Relaxed surfaces of YZr3N4 (R-3m)

Miller indices refer to the conventional cell with roughly a = 3.3 Å, c = 32.1 Å. A slab's termination, or an adsorbate's site, needn't be the most stable one. Unless it was free, the lattice is the bulk crystal's, which may come from another functional.

A (01-18) slab with H added as an adsorbate (HN32Y8Zr24), relaxed in RPBE with the first 32 atoms held:
65
Lattice="6.6209 0 0 0 13.2732 0 0 0 22.4866" pbc="T T F"
N 0 3.21 6.402
N 3.31 3.21 6.402
Y 1.655 5.034 6.422
Y 4.966 5.034 6.422
N 0 6.839 6.489
N 3.31 6.839 6.489
N 0 10.025 6.51
N 3.31 10.025 6.51
N 0 13.263 6.485
N 3.31 13.263 6.485
Zr 1.655 1.617 6.597
Zr 4.966 1.617 6.597
Zr 1.655 8.408 6.66
Zr 4.966 8.408 6.66
Zr 1.655 11.649 6.688
Zr 4.966 11.649 6.688
N 1.655 1.616 8.711
N 4.966 1.616 8.711
N 1.655 5.125 8.731
N 4.966 5.125 8.731
N 1.655 8.36 8.749
N 4.966 8.36 8.749
Y 0 3.391 8.839
Y 3.31 3.391 8.839
N 1.655 11.642 8.815
N 4.966 11.642 8.815
Zr 0 6.701 8.881
Zr 3.31 6.701 8.881
Zr 0 10.016 8.914
Zr 3.31 10.016 8.914
Zr 0 13.262 8.87
Zr 3.31 13.262 8.87
Zr 1.655 5.095 11.109
Zr 4.966 5.093 11.107
Zr 1.655 8.347 11.071
Zr 4.966 8.346 11.066
Zr 1.655 11.664 11.136
Zr 4.966 11.675 11.133
Y 1.655 1.675 11.168
Y 4.966 1.664 11.184
N 0.001 6.711 11.171
N 3.309 6.711 11.171
N 3.316 9.994 11.236
N 6.615 9.994 11.236
N 3.315 3.473 11.276
N 6.617 3.473 11.276
N 3.313 13.221 11.282
N 6.619 13.221 11.282
Zr 3.312 6.705 13.295
Zr 6.619 6.705 13.295
Zr 0.001 9.943 13.325
Zr 3.309 9.943 13.325
Zr 0.008 3.474 13.388
Zr 3.303 3.474 13.388
N 1.655 11.44 13.377
N 1.655 1.964 13.492
N 1.655 5.101 13.492
N 4.966 5.106 13.487
N 1.655 8.33 13.469
N 4.966 8.326 13.46
N 4.966 11.512 13.525
N 4.966 1.877 13.618
Y 0.057 0.058 13.748
Y 3.254 0.058 13.748
H 1.655 13.263 15.358

A (01-18) slab with H added as an adsorbate (HN32Y8Zr24), relaxed in RPBE with the first 32 atoms held:
65
Lattice="6.6209 0 0 0 13.2732 0 0 0 22.4866" pbc="T T F"
N 0 3.21 6.402
N 3.31 3.21 6.402
Y 1.655 5.034 6.422
Y 4.966 5.034 6.422
N 0 6.839 6.489
N 3.31 6.839 6.489
N 0 10.025 6.51
N 3.31 10.025 6.51
N 0 13.263 6.485
N 3.31 13.263 6.485
Zr 1.655 1.617 6.597
Zr 4.966 1.617 6.597
Zr 1.655 8.408 6.66
Zr 4.966 8.408 6.66
Zr 1.655 11.649 6.688
Zr 4.966 11.649 6.688
N 1.655 1.616 8.711
N 4.966 1.616 8.711
N 1.655 5.125 8.731
N 4.966 5.125 8.731
N 1.655 8.36 8.749
N 4.966 8.36 8.749
Y 0 3.391 8.839
Y 3.31 3.391 8.839
N 1.655 11.642 8.815
N 4.966 11.642 8.815
Zr 0 6.701 8.881
Zr 3.31 6.701 8.881
Zr 0 10.016 8.914
Zr 3.31 10.016 8.914
Zr 0 13.262 8.87
Zr 3.31 13.262 8.87
Y 1.654 1.69 11.148
Y 4.966 1.69 11.148
Zr 1.632 5.113 11.124
Zr 4.987 5.114 11.124
Zr 1.63 8.32 11.086
Zr 4.99 8.32 11.086
Zr 1.653 11.646 11.106
Zr 4.967 11.645 11.107
N 0 6.709 11.19
N 3.31 6.712 11.193
N 3.31 9.978 11.247
N 6.62 9.991 11.249
N -0.001 3.472 11.286
N 3.31 3.478 11.287
N -0.001 13.226 11.254
N 3.31 13.225 11.251
Zr 3.31 6.703 13.325
Zr 0 9.941 13.343
Zr 3.31 9.945 13.328
Zr 3.31 3.463 13.386
Zr 6.62 3.461 13.401
N 1.67 8.346 13.432
N 4.953 8.344 13.432
N 1.666 5.083 13.472
N 4.956 5.084 13.472
Zr 0.001 6.702 13.541
N 1.654 11.513 13.496
N 4.965 11.514 13.496
Y 6.62 0.049 13.569
Y 3.31 0.05 13.566
N 1.653 1.866 13.579
N 4.966 1.865 13.579
H 0.008 6.77 15.499

A (01-18) slab with N added as an adsorbate (N33Y8Zr24), relaxed in RPBE with the first 32 atoms held:
65
Lattice="6.6209 0 0 0 13.2732 0 0 0 22.4866" pbc="T T F"
N 0 3.21 6.402
N 3.31 3.21 6.402
Y 1.655 5.034 6.422
Y 4.966 5.034 6.422
N 0 6.839 6.489
N 3.31 6.839 6.489
N 0 10.025 6.51
N 3.31 10.025 6.51
N 0 13.263 6.485
N 3.31 13.263 6.485
Zr 1.655 1.617 6.597
Zr 4.966 1.617 6.597
Zr 1.655 8.408 6.66
Zr 4.966 8.408 6.66
Zr 1.655 11.649 6.688
Zr 4.966 11.649 6.688
N 1.655 1.616 8.711
N 4.966 1.616 8.711
N 1.655 5.125 8.731
N 4.966 5.125 8.731
N 1.655 8.36 8.749
N 4.966 8.36 8.749
Y 0 3.391 8.839
Y 3.31 3.391 8.839
N 1.655 11.642 8.815
N 4.966 11.642 8.815
Zr 0 6.701 8.881
Zr 3.31 6.701 8.881
Zr 0 10.016 8.914
Zr 3.31 10.016 8.914
Zr 0 13.262 8.87
Zr 3.31 13.262 8.87
Zr 1.655 5.088 11.125
Zr 4.966 5.088 11.121
Zr 1.655 8.363 11.084
Zr 4.966 8.367 11.067
Zr 1.655 11.634 11.123
Zr 4.966 11.638 11.13
Y 1.655 1.676 11.158
Y 4.966 1.674 11.156
N 0.002 6.716 11.183
N 3.308 6.716 11.183
N 0.001 3.466 11.286
N 3.309 3.466 11.286
N 3.336 9.974 11.269
N 6.596 9.974 11.269
N 3.32 13.224 11.255
N 6.612 13.224 11.255
N 1.655 11.575 13.212
Zr 0 6.707 13.306
Zr 3.31 6.707 13.306
Zr 0.001 3.462 13.398
Zr 3.309 3.462 13.398
N 1.655 8.315 13.445
Zr 0.019 9.964 13.446
Zr 3.292 9.964 13.446
N 1.655 5.091 13.504
N 4.966 5.092 13.509
N 4.966 8.359 13.485
N 4.966 11.527 13.5
Y 0.001 0.047 13.636
Y 3.309 0.047 13.636
N 4.966 1.845 13.595
N 1.655 1.864 13.596
N 1.655 11.286 14.6

A (01-18) slab with N added as an adsorbate (N33Y8Zr24), relaxed in RPBE with the first 32 atoms held:
65
Lattice="6.6209 0 0 0 13.2732 0 0 0 22.4866" pbc="T T F"
N 0 3.21 6.402
N 3.31 3.21 6.402
Y 1.655 5.034 6.422
Y 4.966 5.034 6.422
N 0 6.839 6.489
N 3.31 6.839 6.489
N 0 10.025 6.51
N 3.31 10.025 6.51
N 0 13.263 6.485
N 3.31 13.263 6.485
Zr 1.655 1.617 6.597
Zr 4.966 1.617 6.597
Zr 1.655 8.408 6.66
Zr 4.966 8.408 6.66
Zr 1.655 11.649 6.688
Zr 4.966 11.649 6.688
N 1.655 1.616 8.711
N 4.966 1.616 8.711
N 1.655 5.125 8.731
N 4.966 5.125 8.731
N 1.655 8.36 8.749
N 4.966 8.36 8.749
Y 0 3.391 8.839
Y 3.31 3.391 8.839
N 1.655 11.642 8.815
N 4.966 11.642 8.815
Zr 0 6.701 8.881
Zr 3.31 6.701 8.881
Zr 0 10.016 8.914
Zr 3.31 10.016 8.914
Zr 0 13.262 8.87
Zr 3.31 13.262 8.87
Y 1.656 1.703 11.142
Zr 1.655 5.088 11.113
Zr 4.965 5.082 11.108
Zr 1.655 8.347 11.08
Zr 4.966 8.34 11.077
Zr 1.655 11.658 11.107
Zr 4.965 11.661 11.106
Y 4.965 1.703 11.172
N 0.005 6.709 11.183
N 3.306 6.709 11.182
N 0 9.998 11.244
N 3.311 9.998 11.243
N 3.326 3.493 11.292
N 6.606 3.493 11.293
N 3.317 13.219 11.261
N 6.615 13.219 11.26
N 1.656 1.82 13.296
Zr 3.312 6.702 13.303
Zr 6.619 6.702 13.303
Zr 0.002 9.95 13.333
Zr 3.31 9.951 13.333
Zr 0.02 3.445 13.491
Zr 3.29 3.444 13.493
N 1.655 5.116 13.472
N 4.965 5.074 13.508
N 1.655 8.334 13.47
N 4.966 8.335 13.481
N 1.656 11.515 13.506
N 4.966 11.535 13.504
Y 0.003 0.053 13.626
Y 3.308 0.055 13.626
N 4.967 1.86 13.584
N 1.656 2.136 14.67
